Relaxed structures: Im-3m Li(110) on I4/mcm W5Si3(110)

8 cells of Li(110) on 2 of W5Si3(110), with [1-10] along [001]; the film is strained by +0.2% and −2.3% in the plane and +1.1% along its normal. The learned potential PET-MAD placed the film on the substrate, for up to three pairs of terminations. DFT then relaxed up to 6 Å on each side of the interface, with the rest of the substrate held and the rest of the film rigid, and the same atoms of each slab alone.

The interface (Li40Si24W40), relaxed in r2SCAN+rVV10:
104
Lattice="4.9253 0 0 0 13.57 0 0 0 38.4" pbc="T T F"
Si 1.232 0.001 7.031
Si 3.695 6.786 7.031
Si 2.467 3.392 7.978
Si 0.005 10.177 7.978
W 0.03 2.014 8.086
W 4.89 4.77 8.087
W 2.493 8.799 8.086
W 2.427 11.555 8.087
W 2.559 1.022 8.97
W 2.37 5.763 8.97
W 0.097 7.807 8.97
W 4.833 12.548 8.97
Si 0.02 1.097 10.381
W 1.239 3.382 10.392
W 3.691 3.404 10.396
Si 4.91 5.69 10.38
Si 2.482 7.882 10.381
W 1.228 10.189 10.396
W 3.702 10.167 10.392
Si 2.448 12.475 10.38
W 2.462 1.002 11.722
W 2.466 5.783 11.723
W 0 7.787 11.722
W 0.003 12.568 11.723
Si 2.463 3.393 12.643
Si 0 10.178 12.643
W 0 2.029 12.755
W 0 4.756 12.755
W 2.463 8.814 12.755
W 2.463 11.541 12.755
Si 1.231 0 13.759
Si 3.694 0 13.759
Si 1.231 6.785 13.759
Si 3.694 6.785 13.759
W 2.463 2.029 14.763
W 2.463 4.756 14.763
W 0 8.814 14.763
W 0 11.541 14.763
Si 0.003 3.395 14.861
Si 2.461 10.181 14.851
W 0.007 1.029 15.816
W 4.917 5.764 15.813
W 2.457 7.801 15.807
W 2.464 12.568 15.806
W 1.225 3.409 17.139
W 3.7 3.397 17.136
Si 2.462 5.698 17.139
Si 4.908 7.875 17.128
W 1.235 10.166 17.111
W 3.681 10.185 17.113
Si 0.012 12.491 17.117
Si 2.466 1.12 17.168
W 2.441 12.567 18.538
W 0.068 0.987 18.608
W 4.864 5.813 18.609
W 2.469 7.787 18.577
W 4.918 11.477 19.349
Si 4.914 3.397 19.444
W 2.43 4.763 19.415
W 4.897 8.844 19.386
W 2.486 2.021 19.501
Si 2.454 10.19 19.475
Si 1.198 6.84 20.618
Si 3.747 13.468 20.573
Li 3.605 7.082 21.222
Li 1.276 13.015 21.208
Li 0.184 1.962 21.488
Li 0.032 4.816 21.488
Li 1.383 9.3 21.722
Li 3.688 11.08 21.812
Li 2.53 3.804 22.039
Li 2.819 1.132 22.494
Li 0.899 7.094 23.43
Li 3.399 9.046 24.234
Li 0.952 10.898 24.244
Li 0.674 0.73 24.315
Li 0.665 3.885 24.298
Li 3.285 5.694 24.292
Li 3.288 12.559 24.31
Li 3.213 2.513 24.649
Li 3.358 0.68 26.771
Li 0.895 2.377 26.771
Li 3.358 4.073 26.771
Li 0.895 5.769 26.771
Li 3.358 7.466 26.771
Li 0.895 9.162 26.771
Li 3.358 10.858 26.771
Li 0.895 12.554 26.771
Li 0.893 0.684 29.208
Li 3.355 2.38 29.208
Li 0.893 4.076 29.208
Li 3.355 5.773 29.208
Li 0.893 7.469 29.208
Li 3.355 9.165 29.208
Li 0.893 10.861 29.208
Li 3.355 12.557 29.208
Li 3.348 0.686 31.591
Li 0.885 2.382 31.591
Li 3.348 4.078 31.591
Li 0.885 5.774 31.591
Li 3.348 7.471 31.591
Li 0.885 9.167 31.591
Li 3.348 10.863 31.591
Li 0.885 12.559 31.591

The strained slab of Im-3m Li(110) alone (Li40), relaxed in r2SCAN+rVV10:
40
Lattice="4.9253 0 0 0 13.57 0 0 0 23.04" pbc="T T F"
Li 2.993 0.655 6.746
Li 0.527 2.364 6.706
Li 2.995 4.076 6.719
Li 0.534 5.771 6.688
Li 3.003 7.467 6.734
Li 0.535 9.164 6.705
Li 2.998 10.855 6.737
Li 0.533 12.542 6.713
Li 0.771 0.677 9.099
Li 3.236 2.376 9.099
Li 0.776 4.078 9.089
Li 3.242 5.765 9.108
Li 0.774 7.463 9.09
Li 3.238 9.162 9.112
Li 0.774 10.856 9.098
Li 3.238 12.563 9.116
Li 3.424 0.681 11.532
Li 0.961 2.377 11.532
Li 3.424 4.073 11.532
Li 0.961 5.77 11.532
Li 3.424 7.466 11.532
Li 0.961 9.162 11.532
Li 3.424 10.858 11.532
Li 0.961 12.555 11.532
Li 0.959 0.684 13.968
Li 3.421 2.38 13.968
Li 0.959 4.077 13.968
Li 3.421 5.773 13.968
Li 0.959 7.469 13.968
Li 3.421 9.165 13.968
Li 0.959 10.861 13.968
Li 3.421 12.558 13.968
Li 3.414 0.686 16.352
Li 0.952 2.382 16.352
Li 3.414 4.078 16.352
Li 0.952 5.774 16.352
Li 3.414 7.471 16.352
Li 0.952 9.167 16.352
Li 3.414 10.863 16.352
Li 0.952 12.56 16.352

The interface (Li40Si24W40), relaxed in r2SCAN+rVV10:
104
Lattice="4.9253 0 0 0 13.57 0 0 0 38.4" pbc="T T F"
Si 1.227 0.006 7.111
Si 3.688 0.001 7.116
Si 1.225 6.786 7.116
Si 3.69 6.791 7.111
W 0.001 2.028 8.223
Si 2.46 3.393 8.211
W 4.921 4.762 8.224
W 2.464 8.813 8.223
Si 4.923 10.178 8.211
W 2.458 11.547 8.224
W 2.463 1.05 9.169
W 2.463 5.735 9.169
W 0 7.835 9.169
W 0.001 12.52 9.169
Si 0.001 1.096 10.554
W 1.231 3.393 10.6
W 3.695 3.393 10.599
Si 0.003 5.688 10.554
Si 2.463 7.881 10.554
W 1.232 10.178 10.599
W 3.693 10.178 10.6
Si 2.466 12.473 10.554
W 2.463 0.999 11.921
W 2.466 5.784 11.921
W 0.001 7.784 11.921
W 0.003 12.569 11.921
Si 2.463 3.393 12.839
Si 0 10.178 12.839
W 0 2.029 12.951
W 0 4.756 12.951
W 2.463 8.814 12.951
W 2.463 11.541 12.951
Si 1.231 0 13.955
Si 3.694 0 13.955
Si 1.231 6.785 13.955
Si 3.694 6.785 13.955
W 2.451 2.024 14.958
Si 4.909 3.394 15.049
W 2.453 4.762 14.968
W 0.011 8.809 14.959
Si 2.479 10.179 15.049
W 0.009 11.547 14.967
W 4.913 1.015 16.014
W 4.92 5.775 16.015
W 2.474 7.8 16.014
W 2.467 12.56 16.014
Si 2.433 1.109 17.32
W 1.189 3.396 17.325
W 3.673 3.393 17.315
Si 2.447 5.688 17.326
Si 0.026 7.893 17.321
W 1.273 10.181 17.326
W 3.715 10.178 17.315
Si 0.015 12.473 17.326
W 4.89 5.819 18.746
W 2.496 12.605 18.745
W 4.867 0.973 18.758
W 2.519 7.76 18.758
W 2.366 2.068 19.573
W 2.369 4.683 19.563
W 0.098 8.856 19.573
W 0.094 11.47 19.564
Si 4.84 3.402 19.712
Si 2.55 10.189 19.714
Li 1.124 0.051 21.353
Li 1.309 6.822 21.35
Li 4.108 5.287 21.619
Li 3.262 12.101 21.605
Li 4.056 1.792 21.72
Li 3.313 8.542 21.703
Li 1.603 3.46 21.976
Li 0.845 10.245 21.976
Li 3.649 0.103 24.202
Li 1.268 1.704 24.195
Li 3.801 3.514 24.242
Li 1.283 5.254 24.19
Li 3.668 6.874 24.204
Li 1.129 8.474 24.183
Li 3.526 10.297 24.23
Li 1.113 12.052 24.183
Li 1.16 0.098 26.688
Li 3.623 1.794 26.688
Li 1.16 3.49 26.688
Li 3.623 5.186 26.688
Li 1.16 6.883 26.688
Li 3.623 8.579 26.688
Li 1.16 10.275 26.688
Li 3.623 11.971 26.688
Li 3.62 0.101 29.125
Li 1.158 1.797 29.125
Li 3.62 3.493 29.125
Li 1.158 5.189 29.125
Li 3.62 6.886 29.125
Li 1.158 8.582 29.125
Li 3.62 10.278 29.125
Li 1.158 11.975 29.125
Li 1.151 0.103 31.508
Li 3.613 1.799 31.508
Li 1.151 3.495 31.508
Li 3.613 5.191 31.508
Li 1.151 6.888 31.508
Li 3.613 8.584 31.508
Li 1.151 10.28 31.508
Li 3.613 11.976 31.508

The interface (Li40Si24W40), relaxed in r2SCAN+rVV10:
104
Lattice="4.9253 0 0 0 13.57 0 0 0 38.4" pbc="T T F"
Si 2.461 3.393 7.173
Si 4.924 10.178 7.173
W 0.002 2.128 7.416
W 0.001 4.659 7.415
W 2.465 8.913 7.416
W 2.463 11.444 7.415
W 2.466 1.084 8.254
W 2.466 5.706 8.251
W 0.003 7.869 8.254
W 0.004 12.491 8.251
Si 4.925 1.072 9.634
W 1.244 3.392 9.619
W 3.686 3.394 9.617
Si 0.004 5.714 9.631
Si 2.462 7.857 9.634
W 1.223 10.179 9.617
W 3.707 10.177 9.619
Si 2.467 12.499 9.631
W 2.465 1.014 10.953
W 2.465 5.771 10.953
W 0.002 7.799 10.953
W 0.003 12.556 10.953
Si 2.462 3.392 11.898
Si 0 10.177 11.898
W 0.001 2.033 11.993
W 0 4.754 11.991
W 2.463 8.818 11.993
W 2.463 11.539 11.991
Si 1.231 0 12.997
Si 3.694 0 12.997
Si 1.231 6.785 12.997
Si 3.694 6.785 12.997
W 2.463 2.029 14.001
W 2.463 4.756 14.001
W 0 8.814 14.001
W 0 11.541 14.001
Si 0 3.393 14.113
Si 2.463 10.178 14.113
W 0 1.015 15.049
W 2.462 7.771 15.039
W 2.462 12.582 15.023
W 0 5.779 15.054
W 1.235 10.174 16.349
W 3.69 10.174 16.348
Si 2.462 1.125 16.407
W 1.225 3.391 16.401
W 3.7 3.39 16.402
Si 2.463 5.667 16.422
Si 0 7.882 16.399
Si 0 12.481 16.364
W 2.463 12.548 17.713
W 0 1 17.828
W 0 5.759 17.815
W 2.463 7.825 17.755
W 0 11.488 18.645
Si 0 3.374 18.747
W 0 8.877 18.724
Si 2.463 10.22 18.678
W 2.463 2.021 18.776
W 2.462 4.71 18.784
Si 1.238 6.86 19.859
Si 3.686 6.859 19.859
Si 1.242 13.392 19.869
Si 3.684 13.392 19.869
Li 0 1.826 20.852
Li 0 4.864 20.901
Li 2.462 9.029 20.886
Li 2.463 3.313 21.447
Li 4.925 11.552 21.457
Li 4.925 8.082 21.723
Li 2.463 0.508 21.901
Li 2.462 6.13 21.905
Li 0.005 3.161 23.695
Li 0.003 13.54 23.743
Li 2.466 11.623 23.855
Li 0.004 6.336 23.966
Li 2.466 8.221 24.026
Li 0.004 9.917 24.135
Li 2.467 1.618 24.327
Li 2.467 4.69 24.253
Li 0.037 1.449 26.53
Li 2.499 3.146 26.53
Li 0.037 4.842 26.53
Li 2.499 6.538 26.53
Li 0.037 8.234 26.53
Li 2.499 9.931 26.53
Li 0.037 11.627 26.53
Li 2.499 13.323 26.53
Li 2.497 1.453 28.966
Li 0.034 3.149 28.966
Li 2.497 4.845 28.966
Li 0.034 6.542 28.966
Li 2.497 8.238 28.966
Li 0.034 9.934 28.966
Li 2.497 11.63 28.966
Li 0.034 13.327 28.966
Li 0.027 1.454 31.349
Li 2.49 3.151 31.349
Li 0.027 4.847 31.349
Li 2.49 6.543 31.349
Li 0.027 8.239 31.349
Li 2.49 9.936 31.349
Li 0.027 11.632 31.349
Li 2.49 13.328 31.349
